Relaxed structures from a DFT study of these cases:
- an O vacancy with 2 N in place of 2 O beside it near the interface of amorphous HfO2 on amorphous In2O3
- an O vacancy near the interface of amorphous HfO2 on amorphous In2O3

They can include metastable forms and reference structures, such as a clean host or a free molecule. Learned potentials proposed many of the starting structures, and made any amorphous part.

A periodic cell (Hf40In52N2O155, charge +2), relaxed in HSE06:
249
Lattice="11 0 0 0 11 0 0 0 26.2338" pbc="T T T"
O 0.094 4.492 0.087
Hf 5.242 5.512 0.135
O 10.897 9.478 0.067
Hf 7.757 8.169 0.32
O 5.758 9.488 0.318
O 9.505 7.192 0.362
O 1.123 0.865 0.493
In 9.769 0.192 0.566
O 7.702 0.873 0.69
O 3.666 6.563 0.653
In 1.583 5.769 0.939
O 2.755 3.699 1
O 2.681 9.672 1.137
In 0.734 2.898 1.257
In 5.762 0.387 1.392
In 4.267 8.385 1.444
O 3.817 1.274 1.607
O 8.695 9.513 1.682
O 9.932 1.927 1.778
In 8.005 2.845 1.926
O 5.513 4.842 1.991
O 6.659 7.554 1.982
In 10.66 8.536 2.07
In 2.129 0.209 2.428
O 6.091 2.214 2.483
O 1.242 7.264 2.464
In 4.189 3.244 2.57
O 0.683 4.651 2.601
O 8.313 4.636 3.095
O 1.38 2.023 3.222
In 6.677 5.904 3.342
O 0.286 10.279 3.253
O 5.869 10.371 3.345
In 7.539 9.024 3.398
O 4.081 7.944 3.471
O 9.52 7.613 3.648
In 10.152 5.595 3.676
In 10.345 1.433 3.801
O 8.255 1.825 3.908
O 3.294 4.851 4.075
In 2.389 6.863 4.17
In 6.307 1.227 4.421
In 1.428 3.786 4.42
O 4.43 2.431 4.548
O 2.783 10.756 4.481
O 10.328 3.443 4.675
O 6.916 7.441 4.732
In 4.412 9.428 4.898
O 0.83 5.764 5.145
O 8.243 9.809 5.191
In 8.336 3.667 5.307
O 6.389 4.795 5.285
In 0.984 9.886 5.323
O 10.715 0.667 5.683
In 4.435 4.175 5.722
O 9.107 5.703 5.742
In 8.95 7.856 5.797
O 2.404 8.273 5.779
In 3.263 1.251 5.941
O 5.182 0.268 5.988
O 7.48 1.998 6.332
O 1.929 2.888 6.269
In 6.152 6.63 6.516
In 8.833 0.179 6.575
O 10.603 8.927 6.557
O 4.947 8.477 6.662
In 10.823 5.203 6.906
O 4.32 5.769 7.075
O 2.001 0.226 7.331
In 0.437 1.766 7.422
O 4.368 2.84 7.42
O 9.956 3.299 7.443
O 7.51 7.81 7.545
In 5.976 1.478 7.679
In 3.26 7.498 7.703
O 1.631 5.262 8.079
O 7.417 10.879 8.124
O 10.105 0.282 8.313
O 10.191 6.612 8.337
In 5.958 9.397 8.294
In 0.136 9.231 8.53
In 2.952 3.837 8.58
O 7.447 4.965 8.64
O 4.689 0.178 8.834
O 1.738 7.831 9.094
In 8.784 3.384 9.159
In 8.335 6.85 9.192
O 1.565 2.372 9.317
O 4.823 7.947 9.26
In 2.67 0.504 9.386
O 6.614 2.375 9.512
O 9.44 8.887 9.712
In 0.641 6.009 9.768
In 8.691 10.868 9.946
In 6.052 4.35 10.016
O 1.233 10.24 10.067
O 10.256 4.45 10.157
O 4.092 4.682 10.167
O 6.61 9.99 10.516
O 9.269 1.875 10.629
In 5.613 0.838 10.716
In 0.293 2.926 11.106
O 3.641 1.123 11.185
N 7.533 7.134 11.165
In 5.616 8.182 11.198
In 1.814 8.654 11.244
O 1.572 4.844 11.482
O 0.224 7.22 11.475
O 7.316 4.266 11.629
In 9.351 8.18 11.738
N 3.551 7.676 12.02
In 3.48 5.393 12.124
O 8.998 10.213 12.086
O 6.74 1.144 12.393
In 8.242 2.617 12.462
O 1.044 1.791 12.698
In 3.116 2.063 12.948
O 10.132 3.739 12.913
In 7.683 5.871 12.885
O 0.99 9.639 12.931
O 4.431 3.639 13.012
In 0.173 5.544 12.994
O 5.918 8.767 13.224
O 3.378 8.229 13.348
In 7.213 10.331 13.267
O 9.472 6.861 13.495
In 10.384 10.756 13.578
O 9.282 1.509 13.972
O 1.535 4.024 14.222
O 4.022 5.836 14.221
O 7.221 3.434 14.298
O 3.703 0.754 14.426
Hf 0.172 2.603 14.545
O 6.485 6.069 14.548
In 2.297 10.138 14.467
O 9.095 9.328 14.66
Hf 5.358 4.156 14.83
O 0.759 6.376 14.826
Hf 4.8 7.812 14.761
O 0.622 0.522 15.101
O 6.971 0.218 15.159
Hf 10.391 7.817 15.357
Hf 2.43 5.405 15.556
O 1.157 8.796 15.648
Hf 7.984 2.061 15.65
O 9.681 3.461 15.707
O 6.518 8.371 15.762
O 3.931 9.54 15.777
O 3.588 3.701 15.894
Hf 4.921 0.453 16.136
O 5.901 2.407 16.255
O 9.162 6.304 16.288
O 3.418 7.087 16.325
O 9.213 0.622 16.562
O 0.939 2.428 16.562
Hf 7.187 6.687 16.596
Hf 8.083 9.88 16.554
O 5.765 5.163 16.707
O 9.931 8.96 17.01
Hf 0.176 0.722 17.329
Hf 2.283 8.446 17.315
Hf 9.376 4.52 17.355
O 1.841 4.953 17.411
O 6.216 10.533 17.448
O 3.627 0.946 17.531
O 8.037 3.015 17.541
Hf 2.604 2.993 17.641
O 7.687 8.177 17.879
O 1.433 10.255 17.922
Hf 6.26 3.808 18.05
O 0.739 7.349 18.088
O 7.663 5.429 18.32
O 4.437 3.212 18.555
O 10.664 4.334 18.778
O 8.479 10.223 18.789
O 1.546 1.562 18.9
O 10.132 1.429 18.991
Hf 10.053 8.465 18.997
O 3.194 8.898 19.136
Hf 6.552 9.533 19.146
Hf 1.267 5.711 19.372
Hf 2.921 10.999 19.379
O 5.789 7.716 19.491
O 2.159 3.765 19.617
O 3.176 6.152 19.664
O 4.948 10.591 19.911
O 9.024 7.094 19.961
Hf 0.271 2.8 20.109
O 6.087 4.378 20.106
Hf 7.098 6.307 20.319
O 10.492 9.845 20.346
Hf 8.948 0.482 20.381
Hf 4.091 3.514 20.519
O 7.191 1.687 20.559
O 0.447 7.405 20.597
Hf 4.006 7.572 20.61
O 3.658 1.552 20.796
O 7.183 10.118 21.047
O 0.33 4.849 21.151
O 1.959 10.585 21.202
O 9.604 2.347 21.275
O 8.425 5.023 21.322
Hf 5.637 0.639 21.536
O 5.449 6.577 21.666
Hf 7.425 3.372 21.811
Hf 0.844 9.002 21.831
O 1.112 2.349 21.949
O 3.206 4.579 21.935
Hf 9.868 6.442 21.883
O 7.786 7.477 22.035
O 5.37 2.728 22.142
O 2.722 7.905 22.142
O 9.273 0.025 22.345
O 9.988 8.424 22.691
O 4.261 10.787 22.716
Hf 2.508 0.969 22.792
Hf 8.031 9.463 22.906
Hf 1.313 4.355 22.983
Hf 10.234 1.641 23.219
O 6.471 4.677 23.216
O 0.521 6.335 23.267
O 8.211 2.643 23.445
O 6.762 0.203 23.482
Hf 6.595 6.677 23.533
Hf 4.423 4.302 23.568
O 0.825 0.429 23.731
O 6.18 8.71 23.708
O 2.974 2.729 23.806
O 10.702 3.534 23.845
O 1.124 8.881 23.918
O 9.026 6.222 23.951
Hf 2.594 7.212 24.156
O 4.668 6.28 24.259
O 2.554 5.158 24.354
Hf 5.025 10.217 24.548
O 3.151 0.365 24.83
Hf 10.432 7.781 24.78
O 8.585 8.972 24.842
O 9.35 1.013 24.954
Hf 7.415 1.688 25.049
O 3.506 8.849 24.971
In 9.412 4.573 25.184
O 5.478 1.059 25.537
O 4.936 3.772 25.476
Hf 1.765 10.081 25.561
O 6.812 6.56 25.662
O 1.223 7.217 25.702
In 3.512 2.163 25.877
O 7.913 3.473 26.097

A periodic cell (Hf40In52N2O155, charge +4), relaxed in HSE06:
249
Lattice="11 0 0 0 11 0 0 0 26.2338" pbc="T T T"
O 10.88 9.471 0.048
O 0.058 4.465 0.095
Hf 5.243 5.492 0.147
Hf 7.731 8.17 0.316
O 5.758 9.471 0.32
O 9.497 7.206 0.387
O 1.102 0.848 0.491
In 9.752 0.179 0.57
O 7.685 0.865 0.688
O 3.655 6.533 0.656
In 1.566 5.724 0.909
O 2.73 3.674 0.999
O 2.662 9.65 1.145
In 0.711 2.871 1.253
In 5.743 0.37 1.384
In 4.251 8.366 1.417
O 3.796 1.253 1.601
O 8.658 9.51 1.682
O 9.906 1.916 1.785
In 7.972 2.826 1.919
O 5.498 4.809 2.003
O 6.637 7.531 1.988
In 10.604 8.49 2.023
In 2.108 0.189 2.42
O 1.18 7.218 2.429
O 6.069 2.179 2.498
In 4.172 3.206 2.567
O 0.661 4.619 2.609
O 8.276 4.61 3.123
O 1.355 1.986 3.235
O 0.239 10.249 3.205
O 5.814 10.331 3.346
In 6.638 5.893 3.352
O 4.051 7.893 3.45
In 7.498 8.998 3.385
In 10.127 5.582 3.66
O 9.47 7.598 3.65
In 10.312 1.419 3.798
O 8.222 1.798 3.917
O 3.282 4.788 4.066
In 2.356 6.794 4.075
In 6.284 1.156 4.426
In 1.398 3.749 4.417
O 2.735 10.698 4.495
O 4.417 2.345 4.562
O 10.302 3.416 4.706
O 6.828 7.429 4.764
In 4.367 9.362 4.881
O 0.814 5.729 5.137
In 0.885 9.822 5.216
O 8.155 9.796 5.192
In 8.292 3.644 5.265
O 6.351 4.764 5.306
O 10.694 0.636 5.675
In 4.412 4.1 5.709
O 9.061 5.695 5.738
O 2.272 8.197 5.692
In 8.868 7.838 5.781
In 3.236 1.192 5.942
O 5.157 0.154 6.036
O 7.463 1.962 6.338
O 1.945 2.904 6.286
O 10.521 8.937 6.527
In 8.783 0.158 6.564
In 6.1 6.557 6.552
O 4.753 8.338 6.7
In 10.785 5.207 6.877
O 4.271 5.662 7.137
O 1.98 0.247 7.372
In 0.42 1.777 7.389
O 4.358 2.786 7.43
O 9.98 3.324 7.473
In 2.967 7.322 7.524
O 7.413 7.807 7.564
In 5.979 1.459 7.691
O 1.68 5.42 8.048
In 5.804 9.405 8.151
O 7.361 10.802 8.153
O 10.039 0.328 8.287
O 10.198 6.63 8.305
In 2.96 3.902 8.507
In 0.096 9.345 8.457
O 7.459 5.015 8.632
O 4.71 0.186 8.899
O 1.692 7.957 9.078
In 8.795 3.421 9.168
In 8.371 6.895 9.174
O 1.575 2.464 9.297
In 2.679 0.594 9.372
O 6.645 2.411 9.491
O 4.84 8.113 9.486
O 9.475 8.912 9.749
In 0.624 6.073 9.762
In 6.071 4.384 9.991
O 1.109 10.442 10.015
In 8.704 10.894 9.958
O 10.274 4.495 10.162
O 4.105 4.676 10.173
O 9.286 1.902 10.636
In 5.611 0.965 10.74
O 6.768 10.204 10.802
In 0.307 2.946 11.087
In 5.977 8.284 11.123
In 1.595 8.864 11.149
O 3.624 1.157 11.186
N 7.675 7.078 11.207
O 1.579 4.899 11.461
O 0.243 7.268 11.492
O 7.325 4.273 11.61
In 9.378 8.197 11.813
In 3.496 5.173 12.145
N 3.135 7.606 12.104
O 9.025 10.225 12.158
O 6.647 1.331 12.476
In 8.279 2.64 12.458
O 1.043 1.824 12.697
O 10.145 3.778 12.916
In 3.105 2.038 12.968
O 4.491 3.561 13.045
In 0.211 5.56 13.007
In 7.783 5.77 12.95
O 1.083 9.723 12.985
O 3.375 8.191 13.13
O 5.719 8.835 13.125
In 7.116 10.441 13.148
O 9.517 6.833 13.535
In 10.38 10.745 13.646
O 9.32 1.539 13.971
O 4.028 5.876 14.122
O 1.59 4.039 14.193
O 7.322 3.538 14.314
O 3.712 0.801 14.46
Hf 0.197 2.632 14.55
O 6.481 6.095 14.536
In 2.274 10.269 14.617
O 9.201 9.274 14.703
Hf 5.418 4.146 14.843
O 0.847 6.408 14.804
Hf 4.902 7.802 14.793
O 7.034 0.194 15.105
O 0.621 0.553 15.13
Hf 10.448 7.798 15.42
Hf 8.031 2.062 15.636
Hf 2.482 5.409 15.556
O 4.035 9.544 15.649
O 9.721 3.456 15.724
O 6.588 8.359 15.668
O 1.219 8.801 15.676
O 3.637 3.724 15.888
Hf 4.979 0.473 16.128
O 5.941 2.408 16.18
O 9.207 6.274 16.3
O 3.486 7.113 16.279
Hf 8.13 9.872 16.542
O 9.244 0.621 16.559
O 0.983 2.444 16.559
Hf 7.244 6.669 16.601
O 5.808 5.158 16.706
O 9.951 8.92 17.061
Hf 0.209 0.748 17.365
Hf 9.4 4.501 17.381
O 1.887 4.971 17.402
Hf 2.311 8.416 17.366
O 6.268 10.548 17.414
O 3.652 0.937 17.497
O 8.049 2.999 17.538
Hf 2.642 3.001 17.642
O 7.616 8.183 17.829
O 1.464 10.246 17.912
Hf 6.297 3.817 18.078
O 0.779 7.337 18.09
O 7.699 5.429 18.325
O 4.48 3.189 18.551
O 10.707 4.333 18.777
O 8.515 10.194 18.797
O 1.576 1.566 18.894
O 10.149 1.442 18.993
Hf 10.121 8.483 19.055
O 3.244 8.908 19.135
Hf 6.572 9.545 19.14
Hf 2.958 0.006 19.386
Hf 1.299 5.705 19.39
O 5.813 7.742 19.533
O 2.195 3.77 19.607
O 3.201 6.177 19.651
O 4.984 10.631 19.88
O 9.023 7.14 19.962
Hf 0.296 2.802 20.124
O 6.105 4.393 20.105
Hf 7.111 6.325 20.346
Hf 8.958 0.486 20.391
O 10.532 9.884 20.38
Hf 4.119 3.514 20.524
O 7.211 1.7 20.558
O 0.462 7.427 20.596
Hf 4.029 7.574 20.64
O 3.674 1.556 20.798
O 7.196 10.124 21.042
O 0.356 4.849 21.144
O 2.001 10.573 21.191
O 9.626 2.345 21.281
O 8.452 5.028 21.315
Hf 5.658 0.648 21.538
O 5.456 6.566 21.68
Hf 7.45 3.38 21.82
O 1.138 2.349 21.945
O 3.225 4.58 21.932
Hf 9.881 6.451 21.896
Hf 0.868 9.018 21.863
O 5.391 2.732 22.14
O 7.795 7.468 22.051
O 2.732 7.905 22.157
O 9.26 0.031 22.352
O 9.996 8.428 22.699
O 4.275 10.782 22.705
Hf 2.524 0.965 22.785
Hf 8.031 9.463 22.91
Hf 1.328 4.348 22.986
Hf 10.243 1.628 23.227
O 6.487 4.678 23.218
O 0.53 6.328 23.259
O 6.766 0.204 23.479
O 8.226 2.655 23.459
Hf 4.436 4.299 23.572
Hf 6.601 6.675 23.555
O 0.827 0.394 23.687
O 6.174 8.707 23.702
O 2.987 2.723 23.8
O 10.722 3.52 23.843
O 1.132 8.863 23.935
O 9.038 6.215 23.961
Hf 2.597 7.199 24.172
O 4.674 6.27 24.271
O 2.559 5.146 24.364
Hf 5.017 10.208 24.54
O 3.139 0.354 24.82
Hf 10.427 7.774 24.79
O 8.568 8.955 24.842
O 9.349 1.008 24.958
Hf 7.408 1.676 25.047
O 3.509 8.837 24.992
In 9.395 4.536 25.163
O 5.467 1.044 25.533
O 4.935 3.759 25.48
Hf 1.758 10.072 25.565
O 6.813 6.545 25.674
O 1.211 7.194 25.703
In 3.505 2.154 25.868
O 7.89 3.464 26.1

A periodic cell (Hf40In52N2O155, charge +4, net moment 2 μB), relaxed in HSE06:
249
Lattice="11 0 0 0 11 0 0 0 26.2338" pbc="T T T"
O 0.073 4.473 0.094
Hf 5.246 5.495 0.143
O 10.89 9.476 0.055
Hf 7.741 8.171 0.318
O 5.763 9.479 0.32
O 9.504 7.207 0.388
O 1.115 0.858 0.49
In 9.759 0.185 0.569
O 3.657 6.54 0.647
O 7.694 0.871 0.69
In 1.573 5.736 0.928
O 2.743 3.683 1.004
O 2.664 9.657 1.146
In 0.723 2.879 1.254
In 5.752 0.379 1.383
In 4.253 8.371 1.411
O 3.807 1.261 1.604
O 8.673 9.517 1.681
O 9.919 1.918 1.786
In 7.987 2.833 1.919
O 5.503 4.821 2.002
O 6.644 7.545 1.986
In 10.626 8.508 2.033
In 2.118 0.199 2.422
O 6.081 2.191 2.496
O 1.191 7.226 2.454
In 4.181 3.217 2.571
O 0.668 4.625 2.609
O 8.294 4.621 3.12
O 1.372 2 3.238
O 0.262 10.259 3.224
In 6.654 5.902 3.342
O 5.831 10.348 3.348
O 4.049 7.913 3.445
In 7.515 9.013 3.383
O 9.487 7.613 3.649
In 10.143 5.598 3.66
In 10.329 1.428 3.8
O 8.238 1.809 3.918
O 3.287 4.816 4.081
In 2.365 6.828 4.122
In 6.3 1.181 4.424
In 1.409 3.766 4.421
O 2.76 10.721 4.495
O 4.432 2.377 4.567
O 10.317 3.423 4.705
O 6.863 7.437 4.747
In 4.394 9.392 4.854
O 0.817 5.746 5.139
In 0.924 9.843 5.247
O 8.165 9.818 5.194
In 8.313 3.667 5.265
O 6.364 4.781 5.299
O 10.712 0.653 5.68
In 4.421 4.138 5.717
O 9.079 5.711 5.746
In 8.89 7.857 5.772
O 2.3 8.217 5.754
In 3.255 1.219 5.942
O 5.184 0.193 6.036
O 7.492 1.996 6.347
O 1.955 2.923 6.296
In 6.13 6.577 6.535
O 10.535 8.952 6.531
In 8.802 0.181 6.561
O 4.815 8.37 6.636
In 10.807 5.242 6.892
O 4.307 5.695 7.16
O 1.992 0.257 7.356
In 0.429 1.79 7.393
O 4.367 2.822 7.433
O 10.004 3.351 7.484
O 7.445 7.835 7.541
In 3.084 7.397 7.621
In 5.992 1.502 7.684
O 1.693 5.443 8.07
In 5.843 9.445 8.092
O 7.38 10.844 8.153
O 10.049 0.337 8.291
O 10.203 6.658 8.326
In 2.953 3.912 8.509
In 0.089 9.337 8.466
O 7.46 5.035 8.63
O 4.718 0.211 8.87
O 1.711 7.967 9.138
In 8.794 3.435 9.159
In 8.354 6.921 9.169
O 1.583 2.463 9.306
O 4.825 8.105 9.332
In 2.681 0.584 9.358
O 6.643 2.442 9.491
O 9.459 8.923 9.749
In 0.626 6.082 9.776
In 6.067 4.417 9.987
O 1.101 10.45 10.008
In 8.694 10.906 9.958
O 10.258 4.509 10.179
O 4.094 4.667 10.209
O 9.273 1.914 10.634
In 5.615 0.97 10.718
O 6.723 10.178 10.778
In 0.289 2.936 11.083
In 5.817 8.293 11.083
O 3.625 1.089 11.183
N 7.573 7.122 11.178
In 1.557 8.873 11.167
O 1.549 4.903 11.459
O 0.212 7.286 11.503
O 7.288 4.287 11.633
In 9.317 8.197 11.797
N 3.295 7.742 12.068
In 3.442 5.013 12.192
O 9.001 10.227 12.15
O 6.659 1.321 12.449
In 8.268 2.657 12.468
O 1.029 1.797 12.686
O 10.15 3.755 12.915
In 7.695 5.832 12.921
In 3.09 1.935 12.969
In 0.166 5.562 12.992
O 1.083 9.747 12.981
O 4.486 3.446 13.074
O 5.694 8.829 13.116
In 7.083 10.426 13.127
O 3.189 8.079 13.24
O 9.464 6.827 13.507
In 10.357 10.737 13.645
O 9.314 1.533 13.971
O 4.003 5.819 14.064
O 1.606 4.01 14.157
O 7.305 3.506 14.329
O 3.715 0.727 14.468
Hf 0.196 2.62 14.54
O 6.433 6.082 14.543
In 2.248 10.235 14.649
O 9.192 9.259 14.698
O 0.782 6.343 14.823
Hf 4.879 7.813 14.769
Hf 5.405 4.107 14.851
O 7.026 0.174 15.096
O 0.609 0.537 15.13
Hf 10.418 7.772 15.418
Hf 2.458 5.381 15.54
Hf 8.027 2.038 15.639
O 6.558 8.35 15.646
O 9.723 3.437 15.726
O 1.195 8.755 15.672
O 3.993 9.507 15.722
O 3.625 3.704 15.891
Hf 4.976 0.456 16.144
O 5.93 2.379 16.192
O 3.48 7.066 16.242
O 9.166 6.254 16.283
Hf 8.119 9.852 16.538
O 9.242 0.594 16.561
O 0.989 2.431 16.55
Hf 7.208 6.652 16.596
O 5.799 5.122 16.71
O 9.921 8.867 17.064
Hf 2.337 8.404 17.346
Hf 0.207 0.743 17.364
Hf 9.391 4.492 17.374
O 1.88 4.957 17.395
O 6.273 10.547 17.419
O 3.648 0.93 17.505
O 8.049 2.984 17.536
Hf 2.64 2.99 17.646
O 7.56 8.173 17.813
O 1.462 10.231 17.891
Hf 6.299 3.797 18.09
O 0.8 7.332 18.095
O 7.688 5.42 18.326
O 4.477 3.18 18.555
O 10.701 4.329 18.771
O 8.521 10.166 18.8
O 1.569 1.553 18.895
O 10.143 1.438 18.988
Hf 10.15 8.476 19.062
O 3.244 8.895 19.128
Hf 6.572 9.536 19.143
Hf 1.301 5.698 19.384
Hf 2.956 10.993 19.386
O 5.808 7.739 19.549
O 2.191 3.76 19.606
O 3.205 6.163 19.651
O 4.982 10.625 19.879
O 9.026 7.143 19.951
Hf 0.291 2.798 20.122
O 6.104 4.386 20.11
Hf 7.114 6.321 20.344
Hf 8.958 0.476 20.387
O 10.546 9.887 20.382
Hf 4.116 3.508 20.525
O 7.211 1.697 20.552
O 0.467 7.424 20.6
Hf 4.027 7.56 20.646
O 3.673 1.549 20.798
O 7.197 10.123 21.043
O 0.356 4.847 21.142
O 2.01 10.564 21.193
O 9.625 2.34 21.278
O 8.454 5.026 21.313
Hf 5.659 0.644 21.536
O 5.457 6.553 21.685
Hf 7.452 3.376 21.818
O 1.137 2.345 21.943
O 3.224 4.576 21.931
Hf 9.883 6.45 21.897
Hf 0.875 9.015 21.871
O 7.798 7.466 22.047
O 5.392 2.728 22.139
O 2.735 7.899 22.164
O 9.262 0.028 22.348
O 10 8.427 22.699
O 4.279 10.78 22.706
Hf 2.529 0.965 22.784
Hf 8.034 9.462 22.912
Hf 1.329 4.348 22.985
Hf 10.247 1.626 23.223
O 6.493 4.672 23.221
O 0.527 6.324 23.263
O 6.77 0.202 23.48
O 8.23 2.649 23.454
Hf 4.439 4.299 23.57
Hf 6.609 6.67 23.555
O 0.832 0.391 23.685
O 6.181 8.704 23.705
O 2.988 2.723 23.8
O 10.725 3.517 23.844
O 1.137 8.861 23.941
O 9.036 6.215 23.96
Hf 2.603 7.199 24.182
O 4.681 6.269 24.273
O 2.564 5.147 24.359
Hf 5.026 10.21 24.542
O 3.147 0.357 24.82
Hf 10.432 7.773 24.793
O 8.578 8.958 24.843
O 9.355 1.007 24.956
Hf 7.415 1.679 25.046
O 3.515 8.841 24.997
In 9.407 4.541 25.166
O 5.475 1.049 25.532
O 4.94 3.76 25.478
Hf 1.765 10.079 25.566
O 6.818 6.547 25.676
O 1.215 7.194 25.71
In 3.51 2.158 25.87
O 7.902 3.466 26.099

A periodic cell (Hf40In52O158), relaxed in r2SCAN:
250
Lattice="11 0 0 0 11 0 0 0 26.2338" pbc="T T T"
O 10.805 9.453 0.047
O 10.962 4.425 0.244
Hf 5.401 5.505 0.294
O 9.456 7.144 0.333
Hf 7.662 8.105 0.285
O 5.779 9.446 0.26
O 1.028 0.779 0.548
In 9.78 0.212 0.577
O 3.67 6.399 0.607
O 7.715 0.774 0.672
In 1.599 5.637 0.78
O 2.724 3.571 1.002
O 2.586 9.569 1.143
In 4.228 8.303 1.282
In 5.788 0.276 1.442
In 0.717 2.802 1.355
O 3.802 1.15 1.613
O 6.35 7.161 1.633
O 8.541 9.292 1.785
O 9.864 1.895 1.881
In 7.943 2.89 2.01
In 10.545 8.427 2.017
O 5.541 4.603 2.06
O 0.983 7.027 2.39
In 2.133 0.092 2.48
O 6.11 2.03 2.582
In 4.179 3.052 2.651
O 0.87 4.513 2.701
O 8.357 4.802 2.879
O 0.22 10.15 3.212
O 1.341 1.85 3.297
O 3.908 7.775 3.269
O 5.814 10.186 3.334
In 6.605 5.899 3.355
In 10.211 5.439 3.636
In 7.665 8.972 3.667
In 10.255 1.357 3.915
In 2.34 6.561 3.926
O 9.492 7.622 3.912
O 8.235 2.011 4.033
O 3.396 4.6 4.159
In 1.521 3.583 4.532
O 2.812 10.567 4.548
In 6.39 0.969 4.558
O 4.345 2.097 4.611
O 6.433 7.587 4.614
O 10.406 3.345 4.791
In 4.48 9.094 4.788
O 8.009 10.483 5.014
O 6.475 4.91 5.248
O 0.839 5.642 5.199
In 0.966 9.72 5.194
In 8.318 3.534 5.502
O 2.239 8.026 5.492
O 10.751 0.51 5.742
O 9.145 5.437 5.67
In 4.77 3.824 5.761
In 3.272 0.965 6.131
In 9.471 7.399 6.088
O 6.718 2.398 6.201
O 5.191 10.864 6.221
O 1.831 2.691 6.429
O 10.592 9.03 6.648
In 6.19 6.567 6.655
O 4.674 8.162 6.722
In 9.038 10.554 6.751
In 10.813 4.807 6.919
O 4.357 5.45 7.082
O 7.739 7.991 7.097
In 2.878 6.999 7.224
O 4.235 2.494 7.432
O 9.65 3.076 7.444
In 0.357 1.627 7.518
O 1.95 10.992 7.616
In 6.016 1.466 7.869
O 1.663 5.209 7.939
In 5.752 9.485 7.983
O 10.104 6.519 8.074
O 7.444 10.856 8.147
O 10.164 0.177 8.47
In 2.931 3.694 8.498
O 7.386 5.23 8.534
In 0.43 9.396 8.689
O 1.766 7.814 8.752
O 4.715 0.096 9.046
In 8.232 7.209 9.072
O 6.06 7.785 9.127
O 1.518 2.264 9.343
In 8.7 3.562 9.324
In 2.685 0.465 9.646
O 6.616 2.494 9.596
In 0.707 6.136 9.614
O 9.573 8.877 9.676
O 10.513 4.431 9.852
In 8.63 10.869 10.024
O 4.049 4.375 10.06
In 6.054 4.642 10.052
O 1.379 10.106 10.51
O 9.343 1.894 10.632
In 5.597 0.957 10.899
O 6.661 10.108 10.879
In 0.354 2.957 11.074
O 7.937 7.354 11.185
O 3.592 7.486 11.232
In 5.695 8.079 11.173
O 7.844 4.341 11.264
O 3.613 1.278 11.356
O 0.458 7.185 11.392
O 1.684 4.774 11.499
O 5.745 5.957 11.689
In 9.698 8.303 11.81
In 3.678 5.461 11.93
In 2.006 8.626 11.856
O 9.054 10.327 12.05
In 8.298 2.678 12.425
O 6.768 1.27 12.527
O 0.948 1.641 12.72
In 7.664 5.911 12.731
O 10.242 3.745 12.843
In 0.247 5.565 12.916
In 3.015 2.317 13.096
O 4.475 3.749 13.086
O 5.848 8.714 13.2
In 7.203 10.31 13.21
In 10.522 0.036 13.299
O 0.223 9.073 13.274
O 9.514 6.823 13.398
O 3.13 9.089 13.55
O 9.287 1.614 13.998
O 3.972 6.119 14.147
O 7.225 3.546 14.175
O 1.623 3.939 14.199
O 3.648 1.037 14.603
Hf 0.123 2.687 14.601
O 6.693 6.072 14.56
O 0.787 6.449 14.733
Hf 4.54 8.119 14.717
O 8.754 9.322 14.662
Hf 5.405 4.353 14.79
In 2.254 10.44 14.834
O 6.901 0.374 15.139
O 0.514 0.569 15.119
Hf 10.436 8.054 15.121
Hf 2.441 5.533 15.521
Hf 7.941 2.227 15.599
O 9.692 3.673 15.644
O 1.2 8.838 15.723
O 6.191 8.454 15.849
O 3.598 3.877 15.912
O 3.877 9.77 16.072
Hf 4.927 0.64 16.196
O 5.905 2.625 16.24
O 9.228 6.556 16.26
O 3.352 7.203 16.335
Hf 7.151 6.852 16.446
Hf 8.077 10.083 16.476
O 9.141 0.844 16.57
O 0.893 2.465 16.591
O 5.705 5.374 16.696
O 10.04 9.375 16.897
Hf 9.391 4.76 17.289
Hf 0.092 0.767 17.382
O 1.752 5.079 17.369
Hf 2.26 8.515 17.402
O 8.042 3.245 17.461
O 6.251 10.731 17.474
O 3.661 1.176 17.625
Hf 2.572 3.134 17.637
O 7.826 8.369 17.766
O 1.524 10.414 17.862
Hf 6.243 3.999 17.993
O 0.649 7.49 18.158
O 7.644 5.626 18.251
O 4.402 3.449 18.543
O 10.611 4.443 18.775
Hf 9.894 8.613 18.813
O 8.472 10.371 18.803
O 1.494 1.666 18.934
O 10.081 1.526 19.025
Hf 6.557 9.654 19.111
O 3.159 9.023 19.215
Hf 2.914 0.135 19.371
Hf 1.206 5.82 19.385
O 5.822 7.82 19.407
O 2.129 3.881 19.622
O 3.136 6.275 19.611
O 9.05 7.179 19.915
O 4.954 10.699 19.899
Hf 0.235 2.905 20.113
O 6.133 4.449 20.086
Hf 7.126 6.386 20.243
O 10.482 9.86 20.267
Hf 8.935 0.56 20.416
Hf 4.093 3.627 20.519
O 7.193 1.751 20.58
Hf 4.011 7.665 20.572
O 0.512 7.391 20.7
O 3.649 1.665 20.782
O 7.174 10.186 21.048
O 0.285 4.886 21.17
O 1.923 10.69 21.205
O 9.576 2.442 21.316
O 8.43 5.098 21.29
Hf 5.622 0.727 21.536
O 5.459 6.631 21.56
Hf 7.438 3.449 21.811
Hf 0.833 9.056 21.783
Hf 9.884 6.501 21.856
O 1.091 2.416 21.964
O 3.198 4.666 21.966
O 7.792 7.546 22.009
O 5.372 2.799 22.136
O 2.771 8.002 22.132
O 9.293 0.07 22.363
O 9.992 8.485 22.685
O 4.239 10.869 22.721
Hf 2.468 1.017 22.805
Hf 8.022 9.506 22.892
Hf 1.304 4.403 22.999
Hf 10.223 1.722 23.244
O 6.449 4.739 23.183
O 0.582 6.386 23.259
Hf 6.51 6.745 23.434
O 6.758 0.263 23.495
O 8.19 2.725 23.488
Hf 4.422 4.346 23.616
O 6.118 8.779 23.626
O 0.798 0.508 23.776
O 3.007 2.747 23.811
O 10.714 3.597 23.911
O 9.117 6.239 23.914
O 1.124 8.933 23.898
O 4.586 6.365 24.111
Hf 2.587 7.226 24.109
O 2.502 5.157 24.449
Hf 4.999 10.25 24.534
Hf 10.414 7.791 24.755
O 8.508 8.945 24.827
O 3.113 0.358 24.865
O 9.352 1.075 24.972
O 3.503 8.838 25.018
Hf 7.404 1.702 25.074
In 9.344 4.621 25.234
O 4.971 3.829 25.508
O 6.848 6.507 25.476
O 5.469 1.061 25.576
Hf 1.718 10.066 25.569
O 1.205 7.245 25.695
In 3.564 2.163 25.883
O 7.842 3.481 26.152
